Relaxed structures: Ag3ZnIn8

The outermost plane of In on both faces of a (111) film of Ag3ZnIn8 was replaced by Al, Ga or Sn. The film has 36 atoms in its cell. They relaxed, at the in-plane lattice that an earlier step gave it.

A (111) film of Ag3ZnIn8, about 11 Å thick, relaxed in PBEsol:
36
Lattice="9.2403 0 0 -4.6201 8.0023 0 0 0 22.4715" pbc="T T F"
In 4.62 0 6.519
In -2.31 4.001 6.519
In 2.31 4.001 6.519
In 0 0 6.606
Zn 4.62 2.667 7.322
Ag 0 2.684 7.381
Ag -2.296 6.661 7.381
Ag 2.296 6.661 7.381
In 2.343 1.353 8.364
In 6.897 1.353 8.364
In 0 5.335 8.436
In 4.62 5.297 8.364
In 0 2.675 10.218
In 4.62 2.667 10.202
In -2.303 6.665 10.218
In 2.303 6.665 10.218
Ag 2.31 1.334 11.236
Ag 6.93 1.334 11.236
Zn 0 5.335 11.236
Ag 4.62 5.335 11.236
In 0 0 12.269
In -2.303 4.005 12.253
In 2.303 4.005 12.253
In 0 7.995 12.253
In 0 5.335 14.036
In 2.277 1.315 14.107
In 6.963 1.315 14.107
In 4.62 5.373 14.107
Zn 0 0 15.15
Ag -2.296 4.009 15.091
Ag 2.296 4.009 15.091
Ag 0 7.986 15.091
In 4.62 2.667 15.865
In 0 2.667 15.953
In -2.31 6.669 15.953
In 2.31 6.669 15.953

A (111) film of Ag3ZnIn8, about 11 Å thick, relaxed in r2SCAN:
36
Lattice="9.2403 0 0 -4.6201 8.0023 0 0 0 22.4715" pbc="T T F"
In 4.62 0.017 6.434
In 2.325 3.993 6.434
In 6.915 3.993 6.434
In 0 0 6.483
Ag 0 2.683 7.325
Zn 4.62 2.667 7.314
Ag -2.296 6.661 7.325
Ag 2.296 6.661 7.325
In 2.343 1.353 8.339
In 6.897 1.353 8.339
In 4.62 5.296 8.339
In 0 5.335 8.412
In 0 2.675 10.188
In 4.62 2.667 10.184
In -2.304 6.665 10.188
In 2.304 6.665 10.188
Ag 2.31 1.334 11.236
Ag 6.93 1.334 11.236
Zn 0 5.335 11.236
Ag 4.62 5.335 11.236
In 0 0 12.287
In -2.304 4.005 12.284
In 2.304 4.005 12.284
In 0 7.995 12.284
In 2.277 1.314 14.133
In 6.964 1.314 14.133
In 0 5.335 14.06
In 4.62 5.373 14.133
Ag -2.296 4.009 15.146
Ag 2.296 4.009 15.146
Ag 0 7.986 15.146
Zn 0 0 15.158
In 0 2.65 16.038
In 4.62 2.667 15.988
In -2.325 6.677 16.038
In 2.325 6.677 16.038

A (111) film of Ag3ZnIn8, about 11 Å thick, with Al for the outermost In, relaxed in PBEsol:
36
Lattice="9.2403 0 0 -4.6201 8.0023 0 0 0 22.4339" pbc="T T F"
Al -2.302 4.006 6.968
Al 2.302 4.006 6.968
Al 0 7.993 6.968
Al 0 0 7.078
Zn 4.62 2.667 7.137
Ag 0 2.664 7.424
Ag -2.313 6.671 7.424
Ag 2.313 6.671 7.424
In 2.362 1.364 8.27
In 6.878 1.364 8.27
In 0 5.335 8.326
In 4.62 5.274 8.27
In 4.62 2.667 10.169
In 0 2.677 10.301
In -2.302 6.664 10.301
In 2.302 6.664 10.301
Ag 2.31 1.334 11.217
Ag 6.93 1.334 11.217
Zn 0 5.335 11.217
Ag 4.62 5.335 11.217
In -2.302 4.006 12.133
In 2.302 4.006 12.133
In 0 7.993 12.133
In 0 0 12.265
In 0 5.335 14.108
In 2.258 1.304 14.164
In 6.983 1.304 14.164
In 4.62 5.395 14.164
Ag 4.62 0.004 15.01
Ag 2.313 3.999 15.01
Ag 6.927 3.999 15.01
Zn 0 0 15.297
Al 4.62 2.667 15.356
Al 0 2.676 15.466
Al -2.302 6.664 15.466
Al 2.302 6.664 15.466

A (111) film of Ag3ZnIn8, about 11 Å thick, with Al for the outermost In, relaxed in r2SCAN:
36
Lattice="9.2403 0 0 -4.6201 8.0023 0 0 0 22.4339" pbc="T T F"
Al -2.309 4.002 6.906
Al 2.309 4.002 6.906
Al 0 8.001 6.906
Al 0 0 7.003
Zn 4.62 2.667 7.104
Ag 0 2.665 7.37
Ag -2.312 6.67 7.37
Ag 2.312 6.67 7.37
In 2.359 1.362 8.216
In 6.881 1.362 8.216
In 4.62 5.278 8.216
In 0 5.335 8.279
In 4.62 2.667 10.15
In 0 2.684 10.282
In -2.295 6.66 10.282
In 2.295 6.66 10.282
Ag 2.31 1.334 11.217
Ag 6.93 1.334 11.217
Zn 0 5.335 11.217
Ag 4.62 5.335 11.217
In -2.295 4.01 12.152
In 2.295 4.01 12.152
In 0 7.985 12.152
In 0 0 12.284
In 2.261 1.305 14.218
In 6.98 1.305 14.218
In 0 5.335 14.155
In 4.62 5.392 14.218
Ag 4.62 0.003 15.064
Ag 2.312 4 15.064
Ag 6.928 4 15.064
Zn 0 0 15.33
Al 4.62 2.667 15.431
Al 0 2.669 15.528
Al -2.309 6.668 15.528
Al 2.309 6.668 15.528

A (111) film of Ag3ZnIn8, about 11 Å thick, with Ga for the outermost In, relaxed in PBEsol:
36
Lattice="9.2403 0 0 -4.6201 8.0023 0 0 0 22.4339" pbc="T T F"
Ga 4.62 0.008 6.896
Ga 2.317 3.997 6.896
Ga 6.923 3.997 6.896
Ga 0 0 7.011
Zn 4.62 2.667 7.25
Ag 0 2.671 7.416
Ag -2.307 6.667 7.416
Ag 2.307 6.667 7.416
In 2.347 1.355 8.283
In 6.893 1.355 8.283
In 0 5.335 8.333
In 4.62 5.292 8.283
In 4.62 2.667 10.179
In 0 2.68 10.261
In -2.3 6.663 10.261
In 2.3 6.663 10.261
Ag 2.31 1.334 11.217
Ag 6.93 1.334 11.217
Zn 0 5.335 11.217
Ag 4.62 5.335 11.217
In -2.3 4.007 12.173
In 2.3 4.007 12.173
In 0 7.99 12.173
In 0 0 12.255
In 0 5.335 14.101
In 2.273 1.312 14.151
In 6.967 1.312 14.151
In 4.62 5.378 14.151
Ag -2.307 4.003 15.018
Ag 2.307 4.003 15.018
Ag 0 7.999 15.018
Zn 0 0 15.184
Ga 4.62 2.667 15.423
Ga 0 2.66 15.538
Ga -2.317 6.672 15.538
Ga 2.317 6.672 15.538

A (111) film of Ag3ZnIn8, about 11 Å thick, with Ga for the outermost In, relaxed in r2SCAN:
36
Lattice="9.2403 0 0 -4.6201 8.0023 0 0 0 22.4339" pbc="T T F"
Ga 4.62 0.02 6.833
Ga 2.327 3.991 6.833
Ga 6.913 3.991 6.833
Ga 0 0 6.944
Zn 4.62 2.667 7.22
Ag 0 2.673 7.361
Ag -2.305 6.666 7.361
Ag 2.305 6.666 7.361
In 2.348 1.355 8.242
In 6.893 1.355 8.242
In 4.62 5.291 8.242
In 0 5.335 8.296
In 0 2.689 10.232
In 4.62 2.667 10.171
In -2.291 6.658 10.232
In 2.291 6.658 10.232
Ag 2.31 1.334 11.217
Ag 6.93 1.334 11.217
Zn 0 5.335 11.217
Ag 4.62 5.335 11.217
In -2.291 4.012 12.202
In 2.291 4.012 12.202
In 0 7.98 12.202
In 0 0 12.263
In 0 5.335 14.138
In 2.272 1.312 14.192
In 6.968 1.312 14.192
In 4.62 5.378 14.192
Ag -2.305 4.004 15.073
Ag 2.305 4.004 15.073
Ag 0 7.996 15.073
Zn 0 0 15.214
Ga 4.62 2.667 15.49
Ga 0 2.648 15.601
Ga -2.327 6.678 15.601
Ga 2.327 6.678 15.601

A (111) film of Ag3ZnIn8, about 11 Å thick, with Sn for the outermost In, relaxed in PBEsol:
36
Lattice="9.2403 0 0 -4.6201 8.0023 0 0 0 22.4339" pbc="T T F"
Sn 0 0 6.52
Sn 4.62 0.025 6.52
Sn 2.332 3.989 6.52
Sn 6.909 3.989 6.52
Zn 4.62 2.667 7.282
Ag 0 2.675 7.386
Ag -2.304 6.665 7.386
Ag 2.304 6.665 7.386
In 2.32 1.34 8.362
In 6.92 1.34 8.362
In 0 5.335 8.391
In 4.62 5.323 8.362
In 0 2.68 10.249
In 4.62 2.667 10.179
In -2.299 6.662 10.249
In 2.299 6.662 10.249
Ag 2.31 1.334 11.217
Ag 6.93 1.334 11.217
Zn 0 5.335 11.217
Ag 4.62 5.335 11.217
In -2.299 4.008 12.185
In 2.299 4.008 12.185
In 0 7.989 12.185
In 0 0 12.255
In 0 5.335 14.042
In 2.3 1.328 14.072
In 6.94 1.328 14.072
In 4.62 5.347 14.072
Ag -2.304 4.005 15.048
Ag 2.304 4.005 15.048
Ag 0 7.995 15.048
Zn 0 0 15.152
Sn 0 2.643 15.914
Sn 4.62 2.667 15.914
Sn -2.332 6.681 15.914
Sn 2.332 6.681 15.914

A (111) film of Ag3ZnIn8, about 11 Å thick, with Sn for the outermost In, relaxed in r2SCAN:
36
Lattice="9.2403 0 0 -4.6201 8.0023 0 0 0 22.4339" pbc="T T F"
Sn 0 0 6.438
Sn 4.62 0.036 6.448
Sn 2.341 3.983 6.448
Sn 6.899 3.983 6.448
Zn 4.62 2.667 7.266
Ag 0 2.674 7.356
Ag -2.304 6.665 7.356
Ag 2.304 6.665 7.356
In 2.323 1.341 8.319
In 6.918 1.341 8.319
In 0 5.335 8.347
In 4.62 5.32 8.319
In 0 2.689 10.234
In 4.62 2.667 10.165
In -2.291 6.658 10.234
In 2.291 6.658 10.234
Ag 2.31 1.334 11.217
Ag 6.93 1.334 11.217
Zn 0 5.335 11.217
Ag 4.62 5.335 11.217
In -2.291 4.012 12.2
In 2.291 4.012 12.2
In 0 7.981 12.2
In 0 0 12.269
In 2.297 1.326 14.115
In 6.943 1.326 14.115
In 0 5.335 14.087
In 4.62 5.35 14.115
Ag -2.304 4.004 15.078
Ag 2.304 4.004 15.078
Ag 0 7.996 15.078
Zn 0 0 15.168
Sn 0 2.632 15.986
Sn 4.62 2.667 15.996
Sn -2.341 6.686 15.986
Sn 2.341 6.686 15.986
